Relaxed structures from a DFT study of an O vacancy holding one H in amorphous In-Ga-Zn oxide (In:Ga:Zn = 4:1:1)

They can include metastable forms and reference structures, such as a clean host or a free molecule. Learned potentials proposed many of the starting structures, and made any amorphous part.

A periodic cell (Ga12HIn48O101Zn12, charge +1), relaxed in r2SCAN:
174
Lattice="13.2307 0 0 0 13.2307 0 0 0 13.2307" pbc="T T T"
O 10.995 4.641 0.133
In 8.058 0.285 0.245
Ga 2.619 9.904 0.204
O 0.809 9.718 0.265
O 6.336 12.381 0.331
In 7.323 8.751 0.362
Ga 10.937 2.876 0.483
In 9.449 6.001 0.571
O 3.404 2.072 0.706
Ga 12.783 8.336 0.772
O 11.536 9.755 1.041
In 12.927 11.376 0.959
In 7.134 3.732 1.118
In 4.675 5.958 1.134
O 8.75 10.094 1.084
O 1.016 13.029 1.232
O 11.206 7.086 1.325
O 11.399 12.869 1.382
In 1.942 3.449 1.469
O 3.677 12.885 1.51
Zn 5.119 11.581 1.627
O 0.481 5.13 1.753
O 3.391 10.349 1.788
O 8.39 7.469 1.885
O 8.776 4.53 2.111
O 6.16 9.862 2.063
In 12.794 1.105 2.185
O 3.605 7.361 2.218
In 10.098 8.777 2.243
Ga 4.476 1.12 2.251
O 6.056 2.235 2.272
O 11.081 2.465 2.268
O 3.291 4.776 2.325
Zn 1.924 6.42 2.408
O 0.46 7.742 2.36
O 8.332 13.03 2.408
O 6.093 5.21 2.553
Zn 2.268 11.886 2.615
In 7.737 10.984 2.808
O 0.811 2.54 2.984
In 4.518 8.972 3.023
In 12.153 6.239 3.094
O 0.48 10.891 3.058
In 10.329 12.521 3.138
O 5.544 12.948 3.337
O 3.625 2.183 3.495
In 7.545 6.476 3.482
In 4.835 3.852 3.594
O 9.711 10.51 3.604
In 9.916 3.582 3.689
O 11.457 8.23 3.817
In 7.154 1.062 3.903
O 12.113 0.104 4.003
H 8.628 2.268 3.974
In 0.173 9.071 3.979
O 10.545 5.471 4.17
O 1.945 12.857 4.256
O 5.942 7.86 4.399
O 3.86 10.185 4.527
Zn 13.214 3.516 4.579
O 0.254 5.497 4.619
O 8.666 7.821 4.867
O 6.981 10.887 4.857
In 2.464 1.461 4.993
O 6.083 2.663 5.02
O 7.918 5.07 4.974
In 0.24 11.978 4.966
O 9.516 13.177 4.995
O 1.594 8.012 5.146
In 5.053 11.859 5.138
O 11.383 2.952 5.34
In 10.455 9.251 5.372
O 4.979 5.05 5.465
Zn 4.867 6.95 5.634
O 12.358 10.207 5.575
In 11.238 0.886 5.796
O 0.765 2.252 5.847
In 7.241 9.024 5.797
O 6.696 0.138 5.938
Ga 6.674 4.198 5.921
In 9.512 6.108 6.013
Ga 0.921 6.494 6.021
O 3.888 0.144 6.08
In 2.924 9.335 6.21
In 8.34 12.122 6.31
O 3.473 2.737 6.637
O 9.003 10.132 6.616
O 1.524 10.867 6.62
In 5.315 1.586 6.748
O 10.767 7.603 6.656
O 12.563 12.79 6.808
Zn 3.65 4.65 6.898
O 1.7 5.06 7.03
O 3.767 7.564 7.012
O 4.367 10.822 7.017
O 9.545 4.379 7.181
Zn 12.912 10.776 7.498
In 2.764 12.278 7.51
O 10.311 1.454 7.605
In 11.253 3.356 7.574
O 6.817 3.559 7.599
In 1.529 2.795 7.688
O 0.437 7.232 7.689
O 6.488 8.946 7.75
O 7.987 6.318 7.883
O 1.975 0.828 8.37
In 11.784 7.762 8.372
O 8.893 12.221 8.36
O 12.196 5.161 8.459
Zn 9.551 10.342 8.544
Ga 8.241 4.558 8.553
O 11.542 9.872 8.628
O 12.817 2.39 8.692
O 4.31 4.974 8.661
Ga 0.847 5.564 8.692
In 12.974 0.342 8.776
O 5.324 1.321 8.823
Ga 7.483 7.79 8.839
In 5.211 10.393 8.84
In 4.195 6.979 9.045
Ga 9.72 0.511 9.072
Zn 5.49 3.445 9.198
O 0.435 11.713 9.224
Zn 6.826 0.23 9.527
O 1.551 3.867 9.519
O 8.848 8.81 9.516
O 3.505 11.952 9.453
O 4.037 8.94 9.799
O 9.705 4.092 9.863
O 1.975 6.445 9.93
In 3.441 0.928 9.957
O 8.326 1.299 10.003
O 6.277 11.717 10.01
O 11.238 0.18 10.07
O 7.072 4.186 10.131
Ga 11.202 5.131 10.076
O 6.298 7.24 10.133
O 10.974 6.978 10.162
O 0.893 9.51 10.401
Zn 2.119 10.982 10.373
In 12.359 10.632 10.559
O 4.157 2.941 10.674
In 2.961 4.655 10.868
Ga 9.801 8.204 10.992
O 12.522 4.493 11.127
O 1.67 1.08 11.24
In 0.421 2.743 11.151
In 8.488 2.993 11.325
O 4.322 6.13 11.277
In 1.487 7.872 11.356
O 10.744 9.681 11.461
In 6.466 5.626 11.604
In 4.883 8.219 11.649
O 4.402 0.423 11.784
In 5.296 11.728 11.878
In 11.179 0.273 12.235
O 3.027 11.31 12.23
O 12.514 11.913 12.178
O 5.992 9.798 12.289
O 8.819 7.575 12.387
In 4.953 2.346 12.524
O 1.614 4.079 12.549
O 9.425 12.382 12.464
O 8.12 4.737 12.642
O 13.205 7.225 12.573
O 3.052 8.303 12.639
O 9.676 1.897 12.775
O 7.036 2.071 12.796
O 12.427 1.982 12.897
In 2.505 0.185 13.002
In 12.972 5.241 13.034
Zn 10.072 10.656 12.971
O 5.393 4.342 13.154
O 6.005 7.124 13.2

A periodic cell (Ga12HIn48O101Zn12, charge +1), relaxed in HSE06:
174
Lattice="13.2307 0 0 0 13.2307 0 0 0 13.2307" pbc="T T T"
O 11.012 4.642 0.165
Ga 2.624 9.919 0.202
In 8.043 0.279 0.254
O 0.819 9.736 0.293
O 6.329 12.378 0.321
In 7.333 8.736 0.352
Ga 10.929 2.872 0.473
In 9.446 5.979 0.586
O 3.414 2.084 0.707
Ga 12.8 8.344 0.784
In 12.916 11.378 0.949
O 11.544 9.745 1.042
In 7.136 3.722 1.11
In 4.704 5.954 1.148
O 8.754 10.065 1.08
O 1.013 13.013 1.214
O 11.209 7.078 1.337
O 11.403 12.847 1.403
In 1.957 3.478 1.459
O 3.676 12.906 1.531
Zn 5.126 11.602 1.644
O 0.508 5.167 1.736
O 3.404 10.361 1.784
O 8.393 7.446 1.898
O 8.803 4.452 2.065
O 6.172 9.871 2.079
In 12.787 1.089 2.171
O 11.071 2.43 2.247
O 3.638 7.367 2.217
In 10.106 8.765 2.23
Ga 4.471 1.141 2.262
O 6.055 2.242 2.284
O 3.318 4.781 2.315
Zn 1.938 6.452 2.384
O 0.458 7.759 2.377
O 8.324 13.011 2.414
O 6.112 5.213 2.562
Zn 2.253 11.895 2.619
In 7.759 10.964 2.813
O 0.781 2.558 2.897
In 4.522 8.991 3.016
In 12.154 6.252 3.102
O 0.478 10.891 3.076
In 10.332 12.514 3.141
O 5.536 12.966 3.358
O 3.624 2.204 3.506
In 7.499 6.534 3.509
In 9.939 3.56 3.649
In 4.849 3.856 3.593
O 9.719 10.502 3.588
O 11.453 8.235 3.819
In 7.147 1.065 3.903
O 12.114 0.102 4.002
H 8.626 2.264 3.993
In 0.164 9.079 3.992
O 10.546 5.446 4.153
O 1.949 12.852 4.28
O 5.936 7.879 4.417
Zn 0.013 3.507 4.541
O 3.887 10.176 4.541
O 0.24 5.507 4.623
O 8.655 7.84 4.875
O 6.992 10.89 4.863
In 2.522 1.435 5.013
O 6.085 2.666 5.029
O 7.883 5.12 4.976
In 0.234 11.985 4.966
O 9.535 13.152 4.993
In 5.073 11.852 5.144
O 1.574 8.03 5.175
O 11.399 2.929 5.31
In 10.456 9.252 5.369
O 4.965 5.045 5.466
Zn 4.86 6.944 5.636
O 12.355 10.212 5.574
In 11.233 0.878 5.79
O 0.846 2.281 5.791
In 7.25 9.042 5.812
O 6.718 0.143 5.937
Ga 6.67 4.205 5.92
In 9.51 6.106 5.981
Ga 0.911 6.493 6.027
O 3.919 0.131 6.093
In 2.925 9.348 6.21
In 8.357 12.133 6.315
O 10.744 7.599 6.647
O 9.016 10.145 6.606
O 1.535 10.873 6.643
O 3.5 2.715 6.677
In 5.339 1.579 6.756
O 12.559 12.793 6.797
Zn 3.644 4.63 6.906
O 1.699 5.061 7.035
O 3.784 7.594 7.021
O 4.373 10.825 7.025
O 9.549 4.407 7.175
In 11.241 3.357 7.504
Zn 12.909 10.779 7.503
In 2.779 12.282 7.512
O 10.262 1.469 7.562
O 6.818 3.578 7.598
In 1.525 2.778 7.671
O 0.396 7.2 7.693
O 6.509 8.959 7.759
O 7.976 6.319 7.894
O 1.975 0.82 8.38
In 11.751 7.734 8.362
O 8.912 12.225 8.355
O 12.807 2.372 8.505
O 12.185 5.131 8.469
Zn 9.555 10.33 8.543
Ga 8.242 4.569 8.553
O 11.55 9.841 8.631
O 4.286 4.98 8.677
Ga 0.826 5.538 8.69
In 12.96 0.352 8.758
O 5.32 1.321 8.823
Ga 7.482 7.786 8.849
In 5.207 10.383 8.838
Ga 9.706 0.544 9.048
In 4.21 6.981 9.041
Zn 5.487 3.445 9.197
O 0.383 11.726 9.249
O 3.488 11.959 9.45
Zn 6.812 0.228 9.543
O 1.519 3.832 9.527
O 8.852 8.792 9.524
O 4.063 8.925 9.797
O 9.676 4.106 9.87
O 1.941 6.427 9.936
In 3.438 0.927 9.965
O 8.314 1.3 10.003
O 6.248 11.71 10.012
O 11.232 0.28 10.053
O 7.058 4.183 10.139
Ga 11.201 5.099 10.075
O 6.293 7.229 10.136
O 10.976 6.954 10.159
O 0.905 9.526 10.441
Zn 2.1 11.019 10.388
In 12.355 10.596 10.566
O 4.148 2.939 10.681
In 2.961 4.655 10.823
Ga 9.807 8.181 10.996
In 0.462 2.75 11.249
O 12.497 4.449 11.156
O 1.687 1.085 11.271
In 8.474 2.995 11.32
O 4.31 6.127 11.272
In 1.495 7.866 11.346
O 10.731 9.669 11.452
In 6.452 5.614 11.605
In 4.884 8.21 11.652
O 4.411 0.426 11.781
In 5.296 11.718 11.883
In 11.155 0.284 12.2
O 3.038 11.329 12.242
O 12.432 11.887 12.177
O 5.987 9.785 12.299
O 8.838 7.564 12.405
In 4.951 2.351 12.521
O 9.418 12.398 12.487
O 1.62 4.098 12.552
O 8.11 4.739 12.636
O 13.229 7.236 12.586
O 3.049 8.329 12.616
O 9.671 1.911 12.751
O 7.028 2.063 12.809
O 12.413 1.959 12.895
In 2.53 0.189 13.021
In 12.963 5.263 13.037
Zn 10.078 10.663 12.964
O 5.401 4.34 13.162
O 6.004 7.12 13.195

A periodic cell (Ga12In48O102Zn12), relaxed in r2SCAN:
174
Lattice="13.2307 0 0 0 13.2307 0 0 0 13.2307" pbc="T T T"
Ga 11.034 3.031 0.115
In 8.069 0.285 0.222
Ga 2.624 9.92 0.192
O 0.818 9.808 0.321
O 6.299 12.411 0.331
In 9.508 6.16 0.399
In 7.308 8.829 0.357
O 3.358 1.999 0.755
Ga 12.83 8.402 0.77
O 11.541 9.809 0.997
O 8.752 10.18 1.049
In 12.903 11.468 0.957
In 7.364 3.663 1.17
In 4.808 5.93 1.168
O 0.966 13.132 1.246
O 11.264 7.117 1.274
O 11.37 12.995 1.369
Zn 5.053 11.493 1.504
In 1.994 3.399 1.574
O 3.641 12.813 1.652
O 0.538 5.146 1.818
O 3.366 10.296 1.808
O 11.425 2.903 1.887
O 8.405 7.647 1.856
O 8.888 4.961 1.983
O 6.131 9.872 2.048
O 5.848 2.249 2.114
In 12.738 1.199 2.244
O 3.68 7.339 2.196
In 10.121 8.856 2.21
O 3.355 4.772 2.315
O 8.307 12.889 2.296
Ga 4.438 1.037 2.379
Zn 1.992 6.453 2.382
O 0.507 7.775 2.362
O 8.506 2.424 2.603
O 6.213 5.15 2.578
Zn 2.209 11.857 2.704
In 7.709 10.94 2.828
O 0.842 2.533 3.123
In 12.195 6.293 3.089
In 4.529 8.956 3.061
O 0.406 10.935 3.082
In 10.242 12.565 3.111
In 9.996 3.656 3.343
In 7.784 6.372 3.371
O 3.576 2.171 3.547
In 4.87 3.776 3.496
O 5.612 13.04 3.524
In 7.284 1.134 3.601
O 9.702 10.551 3.621
O 11.483 8.279 3.768
O 11.94 0.155 4.009
In 0.204 9.101 3.997
O 10.553 5.532 4.09
O 1.742 12.912 4.273
O 5.953 7.865 4.399
O 3.835 10.203 4.527
Zn 13.065 3.59 4.646
O 0.206 5.533 4.684
O 8.696 7.743 4.843
O 9.182 0.191 4.915
In 2.253 1.532 4.945
O 11.212 2.933 4.904
O 8.04 4.902 4.905
O 6.962 10.905 4.882
O 6.193 2.449 4.969
In 0.066 12.019 5.02
O 1.584 8.003 5.164
In 5.038 11.834 5.243
O 5.019 4.935 5.371
In 10.466 9.157 5.377
Zn 4.95 6.845 5.609
O 12.332 10.172 5.607
In 11.074 1.082 5.779
Ga 6.699 4.072 5.757
In 7.256 8.966 5.758
O 0.571 2.302 5.933
O 3.77 0.118 6.015
In 9.577 5.992 5.954
Ga 0.917 6.495 6.089
In 2.928 9.296 6.212
In 8.292 12.097 6.294
O 3.383 2.733 6.527
O 9.009 10.082 6.54
O 1.487 10.836 6.602
In 5.194 1.536 6.677
O 10.782 7.499 6.658
O 12.367 12.894 6.741
Zn 3.672 4.62 6.864
O 6.511 13.037 6.877
O 3.82 7.507 6.959
O 4.255 10.788 7.044
O 1.723 5.062 7.069
O 6.738 3.523 7.471
O 9.56 4.527 7.482
Zn 12.987 10.513 7.53
In 2.693 12.277 7.516
O 7.698 6.405 7.617
O 10.351 1.58 7.682
In 1.51 2.804 7.691
O 0.474 7.255 7.749
O 6.488 9.045 7.714
O 9.129 12.134 8.235
In 11.105 3.427 8.328
Ga 7.929 4.699 8.332
O 1.915 0.826 8.359
In 11.73 7.448 8.433
Zn 9.691 10.263 8.43
O 4.438 4.97 8.57
O 12.244 5.229 8.594
O 11.612 9.646 8.642
In 12.903 0.313 8.677
O 5.164 1.457 8.781
Ga 0.885 5.538 8.779
Ga 7.44 7.833 8.755
In 5.203 10.422 8.819
Zn 6.74 0.199 9.004
Ga 9.693 0.456 9.039
O 12.873 2.373 8.96
In 4.225 6.945 9.014
O 0.384 11.683 9.133
Zn 5.47 3.419 9.226
O 8.912 8.728 9.368
O 1.743 3.842 9.502
O 3.487 12 9.463
O 8.226 1.243 9.827
O 4.075 8.909 9.766
O 2.094 6.438 9.93
O 6.29 11.772 9.913
O 11.215 0.094 10.009
In 3.444 0.973 9.996
O 7.196 4.241 10.008
O 6.373 7.243 10.122
O 10.185 3.762 10.215
O 10.897 6.9 10.332
Zn 2.12 11.071 10.425
O 0.927 9.596 10.476
In 12.339 10.638 10.52
O 4.265 2.991 10.806
Ga 11.249 5.138 10.776
Ga 9.76 8.257 10.936
In 0.496 2.752 11.007
In 3.024 4.652 10.987
O 13.017 4.779 11.049
In 8.475 2.898 11.213
O 4.42 6.122 11.25
O 1.734 1.081 11.26
In 1.549 7.898 11.284
O 10.682 9.742 11.399
In 6.542 5.621 11.616
In 4.923 8.221 11.625
O 4.418 0.455 11.83
In 5.371 11.811 11.793
In 11.182 0.308 12.146
O 12.485 11.92 12.159
O 8.753 7.664 12.325
O 5.98 9.851 12.257
O 3.037 11.358 12.268
O 9.421 12.426 12.394
O 12.425 2.069 12.536
O 8.217 4.704 12.556
O 0.087 7.291 12.593
O 3.079 8.339 12.603
O 9.72 1.927 12.693
In 4.999 2.338 12.687
O 1.78 4.083 12.673
O 7.1 2.061 12.767
O 11.066 4.836 12.786
Zn 10.064 10.712 12.93
In 2.521 0.194 13.046
In 0.003 5.296 13.065
O 5.538 4.347 13.188
O 6.045 7.155 13.191

A periodic cell (Ga12HIn48O101Zn12, charge -1), relaxed in r2SCAN:
174
Lattice="13.2307 0 0 0 13.2307 0 0 0 13.2307" pbc="T T T"
O 6.045 7.104 0.007
O 10.988 4.693 0.078
Ga 2.542 9.948 0.129
In 7.996 0.23 0.158
O 0.736 9.717 0.259
O 6.255 12.372 0.255
Ga 10.981 2.927 0.438
In 7.278 8.74 0.352
O 3.473 2.053 0.647
In 9.425 5.969 0.649
Ga 12.72 8.333 0.841
In 4.596 5.908 0.987
In 12.869 11.381 0.961
In 7.167 3.671 1.148
O 11.488 9.758 1.119
O 8.72 10.038 1.111
O 1.014 12.997 1.218
O 11.376 12.935 1.317
In 1.967 3.419 1.427
O 11.143 7.083 1.423
O 3.654 12.889 1.525
Zn 5.109 11.585 1.609
O 3.326 10.352 1.711
O 0.429 5.094 1.834
O 8.358 7.415 1.934
O 6.114 9.859 2.022
Ga 4.585 1.117 2.149
In 12.816 1.101 2.146
O 8.851 4.31 2.139
O 6.23 2.093 2.216
O 11.333 2.619 2.208
O 3.28 4.769 2.225
O 3.591 7.33 2.205
In 10.038 8.773 2.319
O 8.216 12.874 2.253
Zn 1.896 6.394 2.408
O 0.403 7.725 2.409
O 6.083 5.209 2.537
Zn 2.239 11.804 2.608
In 7.698 10.912 2.858
O 0.967 2.412 3.012
In 4.445 9.003 2.956
In 10.181 12.743 3.016
O 0.38 10.871 3.06
In 12.066 6.22 3.181
O 5.57 12.909 3.276
O 3.805 2.184 3.427
In 7.399 6.564 3.54
O 9.711 10.653 3.636
In 10.042 3.401 3.698
In 4.819 3.959 3.674
In 7.185 1.046 3.853
O 11.363 8.232 3.903
O 11.981 0.127 3.979
O 9.328 1.319 3.996
In 0.07 9.066 4.014
O 10.417 5.409 4.229
O 1.855 12.735 4.255
O 5.853 7.961 4.361
O 3.797 10.315 4.413
In 2.382 1.397 4.6
Zn 0.079 3.55 4.612
O 0.169 5.534 4.712
O 8.606 7.979 4.842
O 6.929 10.85 4.857
In 0.069 11.996 4.942
O 6.13 2.753 5.007
In 5.091 11.94 5.102
H 8.71 3.136 5.157
O 4.063 5.118 5.195
Zn 4.652 6.843 5.246
O 1.517 8.057 5.166
O 11.547 2.86 5.343
O 7.432 5.546 5.341
In 10.338 9.356 5.423
O 12.287 10.217 5.632
In 10.868 0.813 5.747
O 1.28 2.591 5.756
O 6.745 0.159 5.875
Ga 7.479 3.791 5.87
In 7.113 9.036 5.876
O 3.863 0.326 5.95
In 9.402 6.221 6.011
Ga 0.922 6.527 6.085
In 2.881 9.448 6.084
In 8.576 12.245 6.235
O 1.49 10.937 6.617
O 10.658 7.691 6.692
O 8.84 10.135 6.736
In 5.387 1.631 6.751
O 3.809 7.71 6.755
O 12.458 12.863 6.753
O 4.399 10.908 6.932
Zn 3.669 4.812 7.016
O 9.5 4.45 7.139
O 1.68 5.138 7.153
In 11.276 3.433 7.435
In 2.778 12.389 7.367
O 3.895 2.948 7.516
Zn 12.86 10.847 7.512
O 10.21 1.59 7.604
O 6.95 3.527 7.612
In 1.701 2.847 7.721
O 0.365 7.276 7.728
O 6.346 8.759 7.866
O 8.145 6.39 8.13
O 1.971 0.835 8.339
O 12.884 2.459 8.37
In 11.716 7.808 8.384
O 12.12 5.195 8.477
O 8.799 12.323 8.453
Ga 8.249 4.588 8.632
In 4.659 7.346 8.608
Zn 9.461 10.442 8.616
In 12.968 0.444 8.68
O 11.455 9.935 8.651
O 5.428 1.039 8.771
O 4.324 5.346 8.798
Ga 0.749 5.582 8.761
In 5.101 10.527 8.833
Zn 5.426 3.521 9.017
Ga 7.556 7.832 9.027
Ga 9.729 0.614 9.084
O 0.347 11.791 9.202
Zn 6.981 0.077 9.444
O 3.454 11.948 9.35
O 1.547 3.856 9.579
O 8.812 8.946 9.695
O 4.043 8.964 9.755
In 3.525 0.96 9.861
O 9.672 4.112 9.898
O 11.278 0.319 10.045
O 6.316 11.61 10.048
O 8.347 1.291 10.083
Ga 11.182 5.127 10.115
O 1.724 6.406 10.104
O 6.999 4.191 10.15
O 10.953 6.993 10.188
O 6.27 7.216 10.229
Zn 2.023 11.074 10.291
O 0.829 9.575 10.374
In 12.301 10.697 10.55
O 4.197 2.99 10.561
In 3.072 4.821 10.66
O 12.512 4.46 11.139
Ga 9.84 8.214 11.084
O 1.731 1.085 11.206
In 0.541 2.783 11.249
In 8.464 2.988 11.338
In 1.334 7.933 11.376
In 4.789 8.136 11.631
O 10.809 9.663 11.564
O 4.401 0.414 11.713
In 6.457 5.577 11.678
O 4.247 6.037 11.799
In 5.234 11.682 11.84
In 11.17 0.314 12.221
O 2.953 11.349 12.164
O 12.5 11.952 12.174
O 5.864 9.739 12.312
In 4.981 2.344 12.402
O 8.831 7.566 12.442
O 9.43 12.36 12.427
O 1.595 4.079 12.629
O 13.105 7.235 12.636
O 2.958 8.357 12.577
O 7.051 2.02 12.732
O 8.145 4.719 12.677
O 9.715 1.913 12.786
O 12.475 1.994 12.894
In 2.527 0.191 12.978
Zn 10.048 10.655 13.028
In 12.994 5.236 13.063
O 5.486 4.225 13.205

A periodic cell (Ga12HIn48O101Zn12, charge -1), relaxed in HSE06:
174
Lattice="13.2307 0 0 0 13.2307 0 0 0 13.2307" pbc="T T T"
O 6.029 7.104 0
O 10.982 4.675 0.085
Ga 2.556 9.96 0.124
In 7.977 0.233 0.167
O 6.244 12.373 0.249
In 7.28 8.726 0.336
O 0.757 9.743 0.292
Ga 10.969 2.904 0.42
O 3.492 2.066 0.664
In 9.424 5.95 0.654
Ga 12.753 8.344 0.852
In 4.626 5.906 1.023
In 12.858 11.387 0.958
In 7.161 3.663 1.143
O 11.502 9.746 1.11
O 8.726 10.001 1.099
O 0.997 13.004 1.203
O 11.374 12.92 1.346
O 11.153 7.067 1.419
In 1.971 3.416 1.486
O 3.638 12.912 1.546
Zn 5.109 11.613 1.626
O 3.341 10.367 1.707
O 0.404 5.126 1.9
O 8.365 7.393 1.938
O 6.122 9.866 2.013
O 8.853 4.275 2.114
Ga 4.576 1.139 2.16
In 12.801 1.08 2.173
O 6.226 2.102 2.232
O 11.339 2.601 2.186
O 3.285 4.781 2.231
O 3.611 7.341 2.207
In 10.053 8.752 2.288
O 8.202 12.845 2.251
Zn 1.902 6.412 2.407
O 0.411 7.75 2.428
O 6.09 5.204 2.552
Zn 2.216 11.815 2.604
In 7.717 10.88 2.848
In 4.459 9.02 2.942
O 0.953 2.394 3.017
In 10.161 12.743 3.02
O 0.371 10.872 3.074
In 12.078 6.22 3.183
O 5.552 12.929 3.289
O 3.793 2.204 3.441
In 7.392 6.577 3.546
O 9.711 10.641 3.616
In 10.043 3.386 3.67
In 4.831 3.958 3.685
In 7.178 1.039 3.852
O 11.357 8.234 3.89
O 11.954 0.117 3.991
O 9.301 1.332 3.955
In 0.056 9.072 4.023
O 10.436 5.38 4.207
O 5.862 7.963 4.349
O 1.812 12.757 4.252
O 3.815 10.304 4.417
In 2.369 1.399 4.597
Zn 0.075 3.563 4.649
O 0.134 5.551 4.759
O 8.602 7.972 4.847
O 6.923 10.837 4.835
In 0.045 11.996 4.941
O 6.132 2.744 5.022
In 5.101 11.931 5.101
H 8.739 3.099 5.188
O 4.105 5.134 5.186
Zn 4.634 6.876 5.245
O 1.483 8.082 5.206
O 11.543 2.837 5.339
O 7.482 5.518 5.31
In 10.331 9.349 5.403
O 12.273 10.22 5.625
In 10.851 0.801 5.751
O 1.34 2.64 5.755
O 6.731 0.144 5.87
O 3.848 0.31 5.941
Ga 7.496 3.775 5.87
In 7.128 9.043 5.863
In 9.429 6.198 5.98
Ga 0.895 6.544 6.115
In 2.872 9.47 6.074
In 8.584 12.26 6.231
O 1.495 10.949 6.627
In 5.359 1.61 6.726
O 10.644 7.688 6.676
O 3.816 7.754 6.747
O 8.851 10.154 6.71
O 12.455 12.857 6.756
O 4.396 10.924 6.935
Zn 3.655 4.792 6.985
O 9.541 4.469 7.151
O 1.682 5.161 7.173
In 11.286 3.418 7.422
In 2.775 12.395 7.372
O 3.895 2.942 7.507
Zn 12.853 10.853 7.513
O 10.22 1.59 7.604
O 6.993 3.533 7.617
In 1.703 2.834 7.735
O 0.311 7.261 7.754
O 6.368 8.754 7.842
O 8.152 6.384 8.128
O 12.899 2.435 8.32
O 1.98 0.831 8.356
In 11.67 7.806 8.379
O 8.79 12.331 8.444
O 12.125 5.146 8.495
Ga 8.274 4.595 8.634
In 4.698 7.367 8.573
Zn 9.459 10.441 8.601
In 12.95 0.438 8.678
O 4.371 5.37 8.732
O 11.46 9.925 8.655
O 5.426 1.074 8.759
Ga 0.73 5.572 8.771
In 5.081 10.539 8.829
Zn 5.479 3.448 9
Ga 7.565 7.824 9.014
Ga 9.715 0.622 9.077
O 0.324 11.794 9.227
O 3.443 11.953 9.344
Zn 6.971 0.087 9.437
O 1.561 3.846 9.594
O 8.821 8.933 9.679
O 4.078 8.956 9.734
In 3.523 0.961 9.876
O 9.668 4.12 9.924
O 11.263 0.331 10.031
O 6.278 11.628 10.038
O 8.341 1.298 10.082
Ga 11.194 5.111 10.129
O 1.733 6.402 10.086
O 7.005 4.188 10.158
O 10.947 6.983 10.177
O 6.285 7.218 10.218
Zn 2.012 11.098 10.309
O 0.842 9.58 10.428
In 3.16 4.859 10.499
O 4.212 2.995 10.551
In 12.303 10.664 10.559
Ga 9.832 8.199 11.079
O 1.755 1.113 11.239
O 12.537 4.489 11.162
In 0.566 2.809 11.306
In 8.449 2.99 11.343
In 1.355 7.908 11.37
O 10.791 9.652 11.549
In 4.802 8.131 11.613
O 4.411 0.427 11.714
In 6.449 5.574 11.671
O 4.263 6.033 11.734
In 5.238 11.681 11.844
In 11.143 0.311 12.194
O 2.971 11.37 12.174
O 12.425 11.92 12.181
O 5.876 9.732 12.293
In 4.965 2.366 12.404
O 8.833 7.553 12.443
O 9.411 12.373 12.449
O 2.973 8.384 12.544
O 7.029 2.022 12.742
O 8.127 4.722 12.68
O 13.169 7.227 12.675
O 9.681 1.912 12.786
O 12.42 1.965 12.828
O 1.502 4.032 12.761
In 2.544 0.209 12.995
Zn 10.051 10.658 13.015
In 12.974 5.24 13.119
O 5.481 4.239 13.214
